Relaxed surfaces of Cd2TlAgSe4 (I-4)

Miller indices refer to the conventional cell with roughly a = 6.2 Å, c = 12.3 Å. A slab's termination, or an adsorbate's site, needn't be the most stable one. Unless it was free, the lattice is the bulk crystal's, which may come from another functional.

A (102) slab (5 Ag, 10 Cd, 20 Se and 5 Tl atoms), relaxed in r2SCAN with the first 8 atoms held:
40
Lattice="6.1384 0 0 0 17.4023 0 0 0 23.1531" pbc="T T F"
Tl 0 0.04 11.581
Se 4.587 2.237 11.596
Cd 0 4.391 11.581
Se 4.608 6.56 11.551
Cd 0 8.741 11.581
Se 4.621 10.932 11.603
Ag 0 13.092 11.581
Se 4.599 15.236 11.575
Se 4.636 6.574 6.871
Se 4.495 15.208 7
Se 4.414 2.232 7.1
Se 4.539 10.879 7.201
Ag 5.545 0.018 7.749
Tl 5.716 4.365 7.782
Cd 5.775 8.677 7.828
Cd 5.744 13.153 7.827
Ag 3.387 6.532 9.172
Cd 3.213 15.361 9.242
Se 1.502 0.008 9.353
Cd 3.045 2.16 9.369
Tl 3.018 10.911 9.408
Se 1.625 4.474 9.454
Se 1.636 8.604 9.471
Se 1.61 13.166 9.485
Se 1.687 13.086 13.645
Se 1.626 0.214 13.731
Se 1.59 4.282 13.713
Tl 3.041 6.558 13.811
Se 1.493 8.761 13.782
Cd 3.155 10.801 13.842
Cd 3.047 15.392 13.757
Ag 3.44 2.295 14.031
Tl 5.771 13.122 15.265
Cd 5.765 0.209 15.394
Cd 5.706 4.323 15.391
Ag 5.583 8.733 15.403
Se 4.445 6.52 16.037
Se 4.546 15.343 15.975
Se 4.547 10.983 16.078
Se 4.574 2.227 16.362

A (102) slab (5 Ag, 10 Cd, 20 Se and 5 Tl atoms), relaxed in r2SCAN with the first 16 atoms held:
40
Lattice="6.1384 0 0 0 17.4023 0 0 0 25.2701" pbc="T T F"
Ag 0 0.02 11.529
Se 4.599 2.165 11.523
Tl 0 4.371 11.529
Se 4.587 6.567 11.544
Cd 0 8.721 11.529
Se 4.608 10.89 11.498
Cd 0 13.072 11.529
Se 4.621 15.262 11.551
Se 1.539 0.024 13.674
Cd 3.069 2.205 13.704
Se 1.552 4.396 13.726
Ag 3.069 6.556 13.704
Se 1.53 8.701 13.698
Tl 3.069 10.906 13.704
Se 1.517 13.103 13.72
Cd 3.069 15.257 13.704
Se 4.21 0.104 8.178
Se 0.365 0.14 8.883
Se 1.453 4.295 9.24
Se 1.356 13.21 9.222
Se 1.371 8.782 9.295
Cd 2.88 2.104 9.519
Tl 2.755 15.438 9.58
Cd 2.575 6.612 9.86
Ag 2.477 11.03 9.925
Se 4.708 1.928 15.799
Cd 6.077 4.125 15.845
Se 4.696 6.507 15.796
Cd 6.063 8.818 15.824
Se 4.765 15.362 15.786
Se 4.598 11.02 15.948
Ag 0.237 13.245 16.06
Tl 0.849 0.025 16.533
Ag 2.955 3.001 17.125
Cd 3.12 14.192 17.176
Tl 2.605 6.524 17.337
Cd 2.547 10.807 17.54
Se 1.275 4.451 18.185
Se 1.287 8.645 18.154
Se 1.411 12.934 18.44

A (110) slab (3 Ag, 6 Cd, 12 Se and 3 Tl atoms), relaxed in r2SCAN with the first 8 atoms held:
24
Lattice="7.5412 0 0 -2.5446 7.0989 0 0 0 25.2756" pbc="T T F"
Cd 0 0 11.55
Se -0.042 2.665 11.541
Tl 2.498 3.549 11.55
Se 2.474 6.239 11.559
Ag 3.771 0 13.72
Se 3.775 2.64 13.735
Cd -1.272 3.549 13.72
Se -1.257 6.204 13.705
Se -0.075 2.697 6.817
Se 2.335 6.242 7.093
Tl 7.217 0.255 7.731
Cd 2.113 3.71 7.771
Ag -1.025 3.348 9.191
Se 3.854 2.648 9.35
Se -1.284 6.063 9.396
Cd 1.184 7.086 9.389
Se 0.061 2.652 15.807
Se 2.504 6.155 15.809
Tl -2.518 7.065 16.002
Cd 2.603 3.499 16.083
Ag 5.871 3.689 17.426
Cd 3.475 0.263 17.516
Se -1.3 6.166 18.127
Se 3.686 2.683 18.272

A (101) slab (3 Ag, 6 Cd, 12 Se and 3 Tl atoms), relaxed in r2SCAN with the first 10 atoms held:
24
Lattice="6.1384 0 0 -3.0692 6.8883 0 0 0 30.2031" pbc="T T F"
Se 4.599 0.691 12.012
Ag 3.069 5.546 12.695
Se 1.552 3.504 13.398
Cd 3.069 1.418 14.069
Se -1.53 6.227 14.729
Cd 0 4.179 15.443
Se 4.587 2.14 16.138
Tl 0 0.051 16.817
Se 1.53 4.844 17.508
Ag 3.069 2.811 18.191
Se 1.264 6.186 7.549
Ag -0.082 0.935 8.156
Cd 2.726 4.645 8.962
Se 1.668 2.229 9.317
Cd 3.223 0.094 9.81
Se -1.462 4.97 10.628
Tl -0.03 2.784 11.397
Se 1.477 0.81 18.873
Cd -0.028 5.689 19.561
Se -1.374 3.457 20.135
Cd -0.042 1.312 21.111
Tl 2.595 3.941 21.658
Se 1.355 6.245 21.758
Se 1.939 1.728 22.745
